Relaxed structures: Fm-3m Co2FeAl(111) on P-3m1 CaO2H2(0001)

3 cells of Co2FeAl(111) on 4 of CaO2H2(0001), with [11-2] along [11-20]; the film is strained by +3.4% and +3.4% in the plane and −3.7% along its normal. The learned potential PET-MAD placed the film on the substrate, for up to three pairs of terminations. DFT then relaxed up to 6 Å on each side of the interface, with the rest of the substrate held and the rest of the film rigid, and the same atoms of each slab alone.

The interface (12 Al, 16 Ca, 24 Co, 12 Fe, 32 H and 32 O atoms), relaxed in r2SCAN+rVV10:
128
Lattice="7.1452 0 0 -3.5726 6.1879 0 0 0 44.8" pbc="T T F"
H 1.794 1.021 6.861
H 5.367 1.021 6.861
H 0.008 4.114 6.861
H 3.581 4.114 6.861
O 1.79 1.023 7.819
O 5.363 1.023 7.819
O 0.004 4.117 7.819
O 3.577 4.117 7.819
Ca -1.781 3.085 8.952
Ca 1.792 3.085 8.952
Ca -3.567 6.179 8.952
Ca 0.005 6.179 8.952
O 0.005 2.055 10.102
O 3.578 2.055 10.102
O -1.781 5.149 10.102
O 1.792 5.149 10.102
H 0 2.052 11.063
H 3.573 2.052 11.063
H -1.786 5.146 11.063
H 1.786 5.146 11.063
H 1.784 1.031 11.643
H 5.357 1.031 11.643
H -0.002 4.125 11.643
H 3.571 4.125 11.643
O 1.786 1.031 12.605
O 5.359 1.031 12.605
O 0 4.125 12.605
O 3.573 4.125 12.605
Ca 0 0 13.754
Ca 3.573 0 13.754
Ca -1.786 3.094 13.754
Ca 1.786 3.094 13.754
O 0 2.063 14.903
O 3.573 2.063 14.903
O -1.786 5.157 14.903
O 1.786 5.157 14.903
H 0 2.063 15.87
H 3.573 2.063 15.87
H -1.786 5.157 15.87
H 1.786 5.157 15.87
H 1.786 1.031 16.367
H 5.359 1.031 16.367
H 0 4.125 16.367
H 3.573 4.125 16.367
O 1.786 1.031 17.334
O 5.359 1.031 17.334
O 0 4.125 17.334
O 3.573 4.125 17.334
Ca 0 0 18.483
Ca 3.573 0 18.483
Ca -1.786 3.094 18.483
Ca 1.786 3.094 18.483
O 0 2.063 19.632
O 3.573 2.063 19.632
O -1.786 5.157 19.632
O 1.786 5.157 19.632
H -0.016 2.03 20.595
H 3.522 2.089 20.594
H -1.765 5.069 20.591
H 1.798 5.295 20.587
H 1.828 0.912 21.121
H 3.487 4.219 21.117
H 0.074 4.263 21.12
H 5.248 1.039 21.172
O 1.811 1.038 22.075
O 5.33 0.964 22.13
O 3.542 4.137 22.076
O -0.031 4.193 22.076
Ca 1.734 3.088 23.091
Ca 5.338 3.095 23.174
Ca 3.5 0.004 23.346
Ca -3.475 6.159 23.3
O -0.009 2.072 24.185
O 3.316 2.135 24.443
O -1.726 4.988 24.442
O 1.845 5.625 24.572
H 4.032 2.053 25.131
H -0.043 2.186 25.144
H 1.598 4.821 25.096
H 1.17 3.615 25.798
Fe -1.604 4.681 26.242
Fe 5.727 0.275 26.414
Fe 2.349 2.357 26.394
Co 0.973 0.399 27.198
Co 4.635 2.421 27.197
Co 0.991 4.407 27.18
Al 3.395 0.332 27.888
Al 3.386 4.472 27.908
Al -0.193 2.408 27.987
Co 5.762 0.339 28.722
Co 2.208 2.4 28.716
Co -1.377 4.478 28.679
Fe 1.009 0.347 29.578
Fe 4.584 2.418 29.585
Fe 0.999 4.474 29.576
Co 3.394 0.347 30.343
Co 3.386 4.473 30.345
Co -0.18 2.412 30.372
Al -1.376 4.478 31.14
Al 5.769 0.346 31.159
Al 2.202 2.409 31.157
Co 1.009 0.352 31.992
Co 4.581 2.415 31.992
Co 1.009 4.477 31.992
Fe 3.391 0.352 32.776
Fe -0.182 2.415 32.776
Fe 3.391 4.477 32.776
Co 5.772 0.352 33.56
Co 2.2 2.415 33.56
Co -1.373 4.477 33.56
Al 1.009 0.352 34.345
Al 4.581 2.415 34.345
Al 1.009 4.477 34.345
Co 3.391 0.352 35.129
Co -0.182 2.415 35.129
Co 3.391 4.477 35.129
Fe 5.772 0.352 35.913
Fe 2.2 2.415 35.913
Fe -1.373 4.477 35.913
Co 1.009 0.352 36.698
Co 4.581 2.415 36.698
Co 1.009 4.477 36.698
Al 3.391 0.352 37.482
Al -0.182 2.415 37.482
Al 3.391 4.477 37.482
Co 5.772 0.352 38.267
Co 2.2 2.415 38.267
Co -1.373 4.477 38.267

The strained slab of Fm-3m Co2FeAl(111) alone (12 Al, 24 Co and 12 Fe atoms), relaxed in r2SCAN+rVV10:
48
Lattice="7.1452 0 0 -3.5726 6.1879 0 0 0 25.6" pbc="T T F"
Fe 5.642 0.419 6.884
Fe 2.069 2.482 6.884
Fe -1.503 4.544 6.884
Co 0.878 0.419 7.558
Co 4.451 2.482 7.558
Co 0.878 4.545 7.558
Al 3.26 0.419 8.306
Al -0.313 2.481 8.306
Al 3.26 4.544 8.306
Co 5.642 0.419 9.142
Co 2.069 2.482 9.142
Co -1.504 4.544 9.142
Fe 0.878 0.418 9.995
Fe 4.45 2.481 9.995
Fe 0.878 4.543 9.995
Co 3.26 0.419 10.76
Co -0.313 2.482 10.76
Co 3.26 4.544 10.76
Al 5.641 0.417 11.577
Al 2.068 2.48 11.577
Al -1.504 4.543 11.577
Co 0.879 0.42 12.408
Co 4.451 2.483 12.408
Co 0.879 4.545 12.408
Fe 3.26 0.42 13.192
Fe -0.312 2.483 13.192
Fe 3.26 4.545 13.192
Co 5.642 0.42 13.977
Co 2.07 2.483 13.977
Co -1.503 4.545 13.977
Al 0.879 0.42 14.761
Al 4.451 2.483 14.761
Al 0.879 4.545 14.761
Co 3.26 0.42 15.545
Co -0.312 2.483 15.545
Co 3.26 4.545 15.545
Fe 5.642 0.42 16.33
Fe 2.07 2.483 16.33
Fe -1.503 4.545 16.33
Co 0.879 0.42 17.114
Co 4.451 2.483 17.114
Co 0.879 4.545 17.114
Al 3.26 0.42 17.898
Al -0.312 2.483 17.898
Al 3.26 4.545 17.898
Co 5.642 0.42 18.683
Co 2.07 2.483 18.683
Co -1.503 4.545 18.683

The interface (12 Al, 16 Ca, 24 Co, 12 Fe, 32 H and 32 O atoms), relaxed in r2SCAN+rVV10:
128
Lattice="7.1452 0 0 -3.5726 6.1879 0 0 0 44.8" pbc="T T F"
H 1.794 1.021 6.776
H 5.367 1.021 6.776
H 0.008 4.114 6.776
H 3.581 4.114 6.776
O 1.79 1.023 7.734
O 5.363 1.023 7.734
O 0.004 4.117 7.734
O 3.577 4.117 7.734
Ca -1.781 3.085 8.867
Ca 1.792 3.085 8.867
Ca -3.567 6.179 8.867
Ca 0.005 6.179 8.867
O 0.005 2.055 10.018
O 3.578 2.055 10.018
O -1.781 5.149 10.018
O 1.792 5.149 10.018
H 0 2.052 10.979
H 3.573 2.052 10.979
H -1.786 5.146 10.979
H 1.786 5.146 10.979
H 1.784 1.031 11.559
H 5.357 1.031 11.559
H -0.002 4.125 11.559
H 3.571 4.125 11.559
O 1.786 1.031 12.52
O 5.359 1.031 12.52
O 0 4.125 12.52
O 3.573 4.125 12.52
Ca 0 0 13.669
Ca 3.573 0 13.669
Ca -1.786 3.094 13.669
Ca 1.786 3.094 13.669
O 0 2.063 14.818
O 3.573 2.063 14.818
O -1.786 5.157 14.818
O 1.786 5.157 14.818
H 0 2.063 15.785
H 3.573 2.063 15.785
H -1.786 5.157 15.785
H 1.786 5.157 15.785
H 1.786 1.031 16.282
H 5.359 1.031 16.282
H 0 4.125 16.282
H 3.573 4.125 16.282
O 1.786 1.031 17.249
O 5.359 1.031 17.249
O 0 4.125 17.249
O 3.573 4.125 17.249
Ca 0 0 18.398
Ca 3.573 0 18.398
Ca -1.786 3.094 18.398
Ca 1.786 3.094 18.398
O 0 2.063 19.547
O 3.573 2.063 19.547
O -1.786 5.157 19.547
O 1.786 5.157 19.547
H -0.007 2.055 20.51
H 3.454 2.095 20.504
H -1.727 5.056 20.504
H 1.858 5.259 20.503
H 3.581 4.154 20.972
H 1.974 0.839 21.107
H 5.073 0.991 21.11
H 0.092 4.402 21.106
O 3.572 4.143 21.936
O 1.91 1.026 22.05
O -0.046 4.267 22.05
O 5.277 0.954 22.051
Ca 5.338 3.073 23.049
Ca 1.759 3.151 23.044
Ca 0.045 0.021 23.05
Ca 3.572 0.02 23.454
O 0 2.083 23.961
O 3.289 2.154 24.467
O -1.711 4.903 24.466
O 1.984 5.381 24.466
H -0.001 2.084 24.939
H 4.079 2.337 25.11
H 1.751 4.605 25.11
H -2.263 5.498 25.111
Al 6.059 0.002 26.251
Al 2.34 2.191 26.252
Al -1.269 4.066 26.252
Co 4.783 2.03 27.05
Co 1.221 0.071 27.051
Co 1.126 4.154 27.051
Fe -0.005 2.086 27.666
Fe 3.567 4.148 27.705
Fe 3.567 0.023 27.856
Co 5.939 0.01 28.614
Co 2.391 2.084 28.614
Co -1.203 4.163 28.613
Al 1.167 0.03 29.432
Al 4.772 2.098 29.431
Al 1.188 4.129 29.432
Co 3.566 0.022 30.206
Co -0.007 2.085 30.181
Co 3.566 4.147 30.187
Fe 5.957 0.025 31.008
Fe 2.375 2.095 31.008
Fe -1.199 4.145 31.009
Co 1.189 0.029 31.843
Co 4.762 2.091 31.843
Co 1.189 4.154 31.843
Al 3.571 0.029 32.627
Al -0.001 2.091 32.627
Al 3.571 4.154 32.627
Co 5.953 0.029 33.411
Co 2.38 2.091 33.411
Co -1.192 4.154 33.411
Fe 1.189 0.029 34.196
Fe 4.762 2.091 34.196
Fe 1.189 4.154 34.196
Co 3.571 0.029 34.98
Co -0.001 2.091 34.98
Co 3.571 4.154 34.98
Al 5.953 0.029 35.764
Al 2.38 2.091 35.764
Al -1.192 4.154 35.764
Co 1.189 0.029 36.549
Co 4.762 2.091 36.549
Co 1.189 4.154 36.549
Fe 3.571 0.029 37.333
Fe -0.001 2.091 37.333
Fe 3.571 4.154 37.333
Co 5.953 0.029 38.118
Co 2.38 2.091 38.118
Co -1.192 4.154 38.118

The strained slab of Fm-3m Co2FeAl(111) alone (12 Al, 24 Co and 12 Fe atoms), relaxed in r2SCAN+rVV10:
48
Lattice="7.1452 0 0 -3.5726 6.1879 0 0 0 25.6" pbc="T T F"
Al 5.95 0.034 6.863
Al 2.377 2.097 6.863
Al -1.195 4.16 6.863
Co 1.186 0.033 7.583
Co 4.759 2.096 7.583
Co 1.186 4.159 7.583
Fe 3.568 0.033 8.293
Fe -0.005 2.096 8.293
Fe 3.568 4.158 8.293
Co 5.949 0.032 9.208
Co 2.376 2.095 9.208
Co -1.196 4.158 9.208
Al 1.185 0.031 9.983
Al 4.757 2.094 9.983
Al 1.185 4.157 9.983
Co 3.566 0.031 10.753
Co -0.006 2.094 10.753
Co 3.566 4.156 10.753
Fe 5.949 0.032 11.582
Fe 2.376 2.095 11.582
Fe -1.196 4.158 11.582
Co 1.186 0.033 12.408
Co 4.758 2.095 12.408
Co 1.185 4.158 12.408
Al 3.567 0.033 13.192
Al -0.005 2.095 13.192
Al 3.567 4.158 13.192
Co 5.949 0.033 13.977
Co 2.376 2.095 13.977
Co -1.196 4.158 13.977
Fe 1.186 0.033 14.761
Fe 4.758 2.095 14.761
Fe 1.185 4.158 14.761
Co 3.567 0.033 15.545
Co -0.005 2.095 15.545
Co 3.567 4.158 15.545
Al 5.949 0.033 16.33
Al 2.376 2.095 16.33
Al -1.196 4.158 16.33
Co 1.186 0.033 17.114
Co 4.758 2.095 17.114
Co 1.185 4.158 17.114
Fe 3.567 0.033 17.898
Fe -0.005 2.095 17.898
Fe 3.567 4.158 17.898
Co 5.949 0.033 18.683
Co 2.376 2.095 18.683
Co -1.196 4.158 18.683

The interface (12 Al, 16 Ca, 24 Co, 12 Fe, 32 H and 32 O atoms), relaxed in r2SCAN+rVV10:
128
Lattice="7.1452 0 0 -3.5726 6.1879 0 0 0 44.8" pbc="T T F"
H 1.794 1.021 6.82
H 5.367 1.021 6.82
H 0.008 4.114 6.82
H 3.581 4.114 6.82
O 1.79 1.023 7.777
O 5.363 1.023 7.777
O 0.004 4.117 7.777
O 3.577 4.117 7.777
Ca -1.781 3.085 8.91
Ca 1.792 3.085 8.91
Ca -3.567 6.179 8.91
Ca 0.005 6.179 8.91
O 0.005 2.055 10.061
O 3.578 2.055 10.061
O -1.781 5.149 10.061
O 1.792 5.149 10.061
H 0 2.052 11.022
H 3.573 2.052 11.022
H -1.786 5.146 11.022
H 1.786 5.146 11.022
H 1.784 1.031 11.602
H 5.357 1.031 11.602
H -0.002 4.125 11.602
H 3.571 4.125 11.602
O 1.786 1.031 12.563
O 5.359 1.031 12.563
O 0 4.125 12.563
O 3.573 4.125 12.563
Ca 0 0 13.713
Ca 3.573 0 13.713
Ca -1.786 3.094 13.713
Ca 1.786 3.094 13.713
O 0 2.063 14.862
O 3.573 2.063 14.862
O -1.786 5.157 14.862
O 1.786 5.157 14.862
H 0 2.063 15.829
H 3.573 2.063 15.829
H -1.786 5.157 15.829
H 1.786 5.157 15.829
H 1.786 1.031 16.326
H 5.359 1.031 16.326
H 0 4.125 16.326
H 3.573 4.125 16.326
O 1.786 1.031 17.293
O 5.359 1.031 17.293
O 0 4.125 17.293
O 3.573 4.125 17.293
Ca 0 0 18.442
Ca 3.573 0 18.442
Ca -1.786 3.094 18.442
Ca 1.786 3.094 18.442
O 0 2.063 19.591
O 3.573 2.063 19.591
O -1.786 5.157 19.591
O 1.786 5.157 19.591
H -0.001 2.052 20.554
H 3.581 2.063 20.554
H -1.779 5.139 20.554
H 1.752 5.13 20.553
H -0.023 4.094 21.032
H 1.658 0.926 21.124
H 5.49 0.901 21.144
H 3.569 4.276 21.121
O -0.009 4.101 21.995
O 1.716 0.973 22.085
O 5.415 0.954 22.104
O 3.577 4.168 22.078
Ca 1.769 3.076 23.123
Ca 5.364 3.068 23.146
Ca -0.018 6.14 23.165
Ca 3.58 6.151 23.373
O 3.547 2.03 24.083
O -1.776 5.029 24.425
O 0.088 2.078 24.466
O 1.711 5.16 24.467
H 3.631 2.16 25.055
H -0.552 2.132 25.222
H 2.02 4.59 25.218
H -1.476 5.505 25.239
Co 4.79 0 26.28
Co 1.241 1.998 26.271
Co 4.712 3.988 26.379
Fe 3.562 1.966 27.243
Fe 0.048 4.087 27.157
Fe -3.561 6.171 27.18
Co 5.943 2.063 27.778
Co 2.447 4.072 27.779
Co -1.177 6.121 27.784
Al 1.206 2.018 28.669
Al -2.359 4.09 28.728
Al 1.216 6.14 28.673
Co 3.588 2.012 29.53
Co 0.027 4.077 29.482
Co 3.587 6.147 29.493
Fe 5.977 2.017 30.291
Fe 2.398 4.081 30.291
Fe -1.172 6.139 30.292
Co 1.212 2.018 31.088
Co 4.783 4.08 31.107
Co 1.21 6.144 31.089
Al 3.592 2.017 31.937
Al 0.019 4.08 31.937
Al 3.592 6.142 31.937
Co 5.974 2.017 32.722
Co 2.401 4.08 32.722
Co -1.172 6.142 32.722
Fe 1.21 2.017 33.506
Fe 4.783 4.08 33.506
Fe 1.21 6.142 33.506
Co 3.592 2.017 34.29
Co 0.019 4.08 34.29
Co 3.592 6.142 34.29
Al 5.974 2.017 35.075
Al 2.401 4.08 35.075
Al -1.172 6.142 35.075
Co 1.21 2.017 35.859
Co 4.783 4.08 35.859
Co 1.21 6.142 35.859
Fe 3.592 2.017 36.644
Fe 0.019 4.08 36.644
Fe 3.592 6.142 36.644
Co 5.974 2.017 37.428
Co 2.401 4.08 37.428
Co -1.172 6.142 37.428
Al 1.21 2.017 38.212
Al 4.783 4.08 38.212
Al 1.21 6.142 38.212

The strained slab of Fm-3m Co2FeAl(111) alone (12 Al, 24 Co and 12 Fe atoms), relaxed in r2SCAN+rVV10:
48
Lattice="7.1452 0 0 -3.5726 6.1879 0 0 0 25.6" pbc="T T F"
Co 1.171 1.919 6.846
Co 4.744 3.982 6.847
Co 1.171 6.044 6.847
Fe 3.554 1.92 7.646
Fe -0.019 3.982 7.646
Fe 3.554 6.045 7.646
Co 5.935 1.919 8.228
Co 2.363 3.982 8.228
Co -1.21 6.045 8.228
Al 1.171 1.919 9.185
Al 4.744 3.981 9.185
Al 1.171 6.044 9.185
Co 3.553 1.918 9.969
Co -0.02 3.981 9.969
Co 3.553 6.043 9.969
Fe 5.935 1.919 10.759
Fe 2.362 3.981 10.759
Fe -1.21 6.044 10.759
Co 1.171 1.919 11.572
Co 4.744 3.981 11.572
Co 1.171 6.044 11.572
Al 3.553 1.918 12.408
Al -0.02 3.98 12.408
Al 3.553 6.043 12.408
Co 5.934 1.918 13.192
Co 2.362 3.98 13.192
Co -1.211 6.043 13.192
Fe 1.171 1.918 13.977
Fe 4.744 3.98 13.977
Fe 1.171 6.043 13.977
Co 3.553 1.918 14.761
Co -0.02 3.98 14.761
Co 3.553 6.043 14.761
Al 5.934 1.918 15.545
Al 2.362 3.98 15.545
Al -1.211 6.043 15.545
Co 1.171 1.918 16.33
Co 4.744 3.98 16.33
Co 1.171 6.043 16.33
Fe 3.553 1.918 17.114
Fe -0.02 3.98 17.114
Fe 3.553 6.043 17.114
Co 5.934 1.918 17.898
Co 2.362 3.98 17.898
Co -1.211 6.043 17.898
Al 1.171 1.918 18.683
Al 4.744 3.98 18.683
Al 1.171 6.043 18.683
